Relaxed structures from a DFT study of CO2 adsorbed on Co/Si-terminated CoSi2(110)

They can include metastable forms and reference structures, such as a clean host or a free molecule. Learned potentials proposed many of the starting structures, and made any amorphous part.

A slab (CCo30O2Si60), relaxed in rev-vdW-DF2 with the first 54 atoms held:
93
Lattice="11.3475 0 0 -3.7825 10.6985 0 0 0 22.5" pbc="T T F"
Co 0 0 6
Si 6.935 0.446 6
Si 9.456 1.337 6
Co 5.043 1.783 6
Si 0.63 2.229 6
Si 3.152 3.12 6
Co -1.261 3.566 6
Si 5.674 4.012 6
Si 8.195 4.904 6
Co 3.783 5.349 6
Si -0.63 5.795 6
Si 1.891 6.687 6
Co -2.522 7.132 6
Si 4.413 7.578 6
Si 6.935 8.47 6
Co 2.522 8.915 6
Si -1.891 9.361 6
Si 0.63 10.253 6
Si 1.261 0.446 7.891
Co 8.195 0.892 7.891
Si 3.783 1.337 7.891
Si 6.304 2.229 7.891
Co 1.891 2.675 7.891
Si 8.826 3.12 7.891
Si 0 4.012 7.891
Co 6.935 4.458 7.891
Si 2.522 4.904 7.891
Si 5.043 5.795 7.891
Co 0.63 6.241 7.891
Si 7.565 6.687 7.891
Si -1.261 7.578 7.891
Co 5.674 8.024 7.891
Si 1.261 8.47 7.891
Si 3.782 9.361 7.891
Co -0.63 9.807 7.891
Si 6.304 10.253 7.891
Co 0 0 9.783
Si 6.935 0.446 9.783
Si 9.456 1.337 9.783
Co 5.043 1.783 9.783
Si 0.63 2.229 9.783
Si 3.152 3.12 9.783
Co -1.261 3.566 9.783
Si 5.674 4.012 9.783
Si 8.195 4.904 9.783
Co 3.783 5.349 9.783
Si -0.63 5.795 9.783
Si 1.891 6.687 9.783
Co -2.522 7.132 9.783
Si 4.413 7.578 9.783
Si 6.935 8.47 9.783
Co 2.522 8.915 9.783
Si -1.891 9.361 9.783
Si 0.63 10.253 9.783
Co 8.198 0.91 11.611
Co 6.945 4.452 11.602
Co 5.685 8.016 11.611
Si 3.83 9.382 11.628
Si 1.236 0.451 11.697
Si 3.78 1.364 11.672
Si 6.305 2.226 11.68
Co 1.877 2.67 11.66
Si 8.832 3.123 11.695
Si -0.017 3.993 11.696
Si 2.54 4.878 11.675
Si 5.05 5.795 11.68
Si 7.556 6.676 11.677
Si -1.277 7.575 11.698
Si 1.265 8.469 11.685
Si 6.301 10.253 11.694
Co 0.644 6.235 11.757
Co -0.624 9.817 11.757
Si -0.781 5.742 13.445
Si -2.049 9.31 13.441
Co 5.062 1.811 13.535
Si 0.596 2.216 13.513
Si 3.186 3.128 13.53
Si 5.721 4.024 13.526
Co 3.822 5.336 13.536
Co 2.58 8.936 13.489
Co 11.291 0.001 13.572
Si 6.962 0.461 13.569
Si 9.361 1.306 13.562
Co 10.053 3.533 13.579
Si 8.116 4.855 13.572
Si 1.995 6.657 13.58
Co 8.744 7.102 13.551
Si 4.441 7.583 13.566
Si 6.835 8.447 13.58
Si 0.689 10.334 13.582
C 1.321 8.488 14.779
O 1.143 7.222 15.107
O 0.388 9.359 15.111

A slab (CCo30O2Si60), relaxed in rev-vdW-DF2 with the first 54 atoms held:
93
Lattice="11.3475 0 0 -3.7825 10.6985 0 0 0 22.5" pbc="T T F"
Co 0 0 6
Si 6.935 0.446 6
Si 9.456 1.337 6
Co 5.043 1.783 6
Si 0.63 2.229 6
Si 3.152 3.12 6
Co -1.261 3.566 6
Si 5.674 4.012 6
Si 8.195 4.904 6
Co 3.783 5.349 6
Si -0.63 5.795 6
Si 1.891 6.687 6
Co -2.522 7.132 6
Si 4.413 7.578 6
Si 6.935 8.47 6
Co 2.522 8.915 6
Si -1.891 9.361 6
Si 0.63 10.253 6
Si 1.261 0.446 7.891
Co 8.195 0.892 7.891
Si 3.783 1.337 7.891
Si 6.304 2.229 7.891
Co 1.891 2.675 7.891
Si 8.826 3.12 7.891
Si 0 4.012 7.891
Co 6.935 4.458 7.891
Si 2.522 4.904 7.891
Si 5.043 5.795 7.891
Co 0.63 6.241 7.891
Si 7.565 6.687 7.891
Si -1.261 7.578 7.891
Co 5.674 8.024 7.891
Si 1.261 8.47 7.891
Si 3.782 9.361 7.891
Co -0.63 9.807 7.891
Si 6.304 10.253 7.891
Co 0 0 9.783
Si 6.935 0.446 9.783
Si 9.456 1.337 9.783
Co 5.043 1.783 9.783
Si 0.63 2.229 9.783
Si 3.152 3.12 9.783
Co -1.261 3.566 9.783
Si 5.674 4.012 9.783
Si 8.195 4.904 9.783
Co 3.783 5.349 9.783
Si -0.63 5.795 9.783
Si 1.891 6.687 9.783
Co -2.522 7.132 9.783
Si 4.413 7.578 9.783
Si 6.935 8.47 9.783
Co 2.522 8.915 9.783
Si -1.891 9.361 9.783
Si 0.63 10.253 9.783
Co 1.863 2.678 11.603
Co 6.934 4.446 11.584
Co 0.674 6.245 11.609
Si 1.266 0.454 11.658
Co 8.196 0.916 11.68
Si 3.76 1.354 11.687
Si 6.271 2.237 11.709
Si 8.832 3.155 11.703
Si -0.011 4.036 11.691
Si 2.528 4.887 11.682
Si 5.048 5.77 11.714
Si 7.585 6.659 11.715
Si -1.224 7.562 11.673
Co 5.678 8.01 11.744
Si 1.246 8.472 11.654
Si 3.791 9.371 11.698
Co -0.653 9.809 11.651
Si 6.295 10.25 11.699
Co 0.058 0.055 13.489
Si 6.823 0.451 13.492
Si 9.542 1.436 13.506
Co 3.772 5.173 13.528
Co -2.354 6.947 13.531
Si 4.309 7.504 13.535
Si 7.113 8.459 13.521
Co 2.437 8.92 13.487
Si 0.593 10.314 13.548
Co 4.953 1.87 13.575
Si 0.588 2.313 13.573
Si 2.945 3.021 13.613
Co -1.288 3.739 13.571
Si 5.776 4.043 13.571
Si 8.037 4.842 13.597
Si -0.345 5.849 13.642
Si 1.946 6.635 13.612
Si -1.887 9.262 13.586
O 4.979 7.681 15.1
C 6.284 8.104 15.25
O 6.79 8.232 16.334

A slab (CCo30O2Si60), relaxed in rev-vdW-DF2 with the first 54 atoms held:
93
Lattice="11.3475 0 0 -3.7825 10.6985 0 0 0 22.5" pbc="T T F"
Co 0 0 6
Si 6.935 0.446 6
Si 9.456 1.337 6
Co 5.043 1.783 6
Si 0.63 2.229 6
Si 3.152 3.12 6
Co -1.261 3.566 6
Si 5.674 4.012 6
Si 8.195 4.904 6
Co 3.783 5.349 6
Si -0.63 5.795 6
Si 1.891 6.687 6
Co -2.522 7.132 6
Si 4.413 7.578 6
Si 6.935 8.47 6
Co 2.522 8.915 6
Si -1.891 9.361 6
Si 0.63 10.253 6
Si 1.261 0.446 7.891
Co 8.195 0.892 7.891
Si 3.783 1.337 7.891
Si 6.304 2.229 7.891
Co 1.891 2.675 7.891
Si 8.826 3.12 7.891
Si 0 4.012 7.891
Co 6.935 4.458 7.891
Si 2.522 4.904 7.891
Si 5.043 5.795 7.891
Co 0.63 6.241 7.891
Si 7.565 6.687 7.891
Si -1.261 7.578 7.891
Co 5.674 8.024 7.891
Si 1.261 8.47 7.891
Si 3.782 9.361 7.891
Co -0.63 9.807 7.891
Si 6.304 10.253 7.891
Co 0 0 9.783
Si 6.935 0.446 9.783
Si 9.456 1.337 9.783
Co 5.043 1.783 9.783
Si 0.63 2.229 9.783
Si 3.152 3.12 9.783
Co -1.261 3.566 9.783
Si 5.674 4.012 9.783
Si 8.195 4.904 9.783
Co 3.783 5.349 9.783
Si -0.63 5.795 9.783
Si 1.891 6.687 9.783
Co -2.522 7.132 9.783
Si 4.413 7.578 9.783
Si 6.935 8.47 9.783
Co 2.522 8.915 9.783
Si -1.891 9.361 9.783
Si 0.63 10.253 9.783
Co 1.864 2.661 11.599
Co 6.939 4.479 11.6
Co 0.663 6.228 11.626
Co -0.636 9.819 11.618
Si 1.244 0.44 11.697
Co 8.186 0.912 11.669
Si 3.774 1.357 11.693
Si 6.282 2.25 11.692
Si 8.832 3.147 11.707
Si -0.017 4.01 11.703
Si 2.531 4.871 11.703
Si 5.029 5.758 11.741
Si 7.599 6.678 11.705
Si -1.236 7.571 11.683
Si 1.237 8.458 11.65
Si 3.768 9.388 11.678
Si 6.295 10.261 11.684
Co 5.647 8.007 11.761
Si 7.088 8.501 13.437
Si 6.827 0.44 13.514
Si 9.483 1.353 13.515
Si 4.285 7.523 13.523
Co 2.447 8.898 13.479
Si 0.604 10.32 13.541
Co 0.007 0.009 13.561
Co 4.988 1.894 13.572
Si 0.638 2.26 13.566
Si 2.955 3.011 13.604
Co -1.267 3.599 13.572
Si 5.867 4.026 13.588
Si 8.16 4.897 13.576
Si -0.516 5.81 13.569
Si 1.922 6.59 13.596
Co -2.441 7.116 13.561
Si -1.833 9.376 13.558
Co 3.855 5.127 13.667
O 4.896 7.239 15.124
C 4.544 5.925 15.301
O 4.587 5.365 16.365
